Relaxed crystal structures

Ba12Si3O5 (Ia-3d), relaxed in r2SCAN+rVV10:
{"group": "Ia-3d", "cell": {"a": 17.285}, "sites": [["Ba", "96h", 0.0313, 0.0522, 0.6499], ["Si", "24c", 0.125, 0, 0.25], ["O", "16a", 0, 0, 0], ["O", "24d", 0.375, 0, 0.25]]}

Ba3Ti3O8 (C2/m), relaxed in r2SCAN+rVV10:
{"group": "C2/m", "cell": {"a": 9.94, "b": 5.618, "c": 6.936, "beta": 91.58}, "sites": [["Ba", "2a", 0, 0, 0], ["Ba", "4i", 0.3352, 0, 0.6686], ["Ti", "2c", 0, 0, 0.5], ["Ti", "4i", 0.3188, 0, 0.1837], ["O", "4e", 0.25, 0.25, 0], ["O", "4i", 0.1665, 0, 0.3386], ["O", "8j", 0.0818, 0.2537, 0.6725]]}

Ba5Co5O14 (P-3m1), relaxed in r2SCAN+rVV10:
{"group": "P-3m1", "cell": {"a": 5.628, "c": 11.748}, "sites": [["Ba", "1a", 0, 0, 0], ["Ba", "2d", "1/3", "2/3", 0.2283], ["Ba", "2d", "1/3", "2/3", 0.5807], ["Co", "1b", 0, 0, 0.5], ["Co", "2c", 0, 0, 0.2944], ["Co", "2d", "1/3", "2/3", 0.8593], ["O", "2d", "1/3", "2/3", 0.0067], ["O", "6i", 0.1482, 0.8518, 0.3984], ["O", "6i", 0.1609, 0.8391, 0.801]]}

BaCu3O4 (Cmmm), relaxed in r2SCAN+rVV10:
{"group": "Cmmm", "cell": {"a": 5.5, "b": 10.958, "c": 3.889}, "sites": [["Ba", "2a", 0, 0, 0], ["Cu", "2c", 0.5, 0, 0.5], ["Cu", "4j", 0, 0.2472, 0.5], ["O", "8q", 0.2423, 0.372, 0.5]]}

BaCoO3 (P63/mmc), relaxed in r2SCAN+rVV10:
{"group": "P6_3/mmc", "cell": {"a": 5.623, "c": 4.684}, "sites": [["Ba", "2c", "1/3", "2/3", 0.25], ["Co", "2a", 0, 0, 0], ["O", "6h", 0.8511, 0.7022, 0.25]]}

Ba3Ti3O8 (Cmcm), relaxed in r2SCAN+rVV10:
{"group": "Cmcm", "cell": {"a": 5.712, "b": 9.958, "c": 13.992}, "sites": [["Ba", "4c", 0, 0.0031, 0.25], ["Ba", "8f", 0, 0.3311, 0.0917], ["Ti", "4a", 0, 0, 0], ["Ti", "8f", 0, 0.6728, 0.1495], ["O", "8g", 0.275, 0.2324, 0.25], ["O", "8f", 0, 0.8303, 0.0776], ["O", "16h", 0.2475, 0.5774, 0.0847]]}
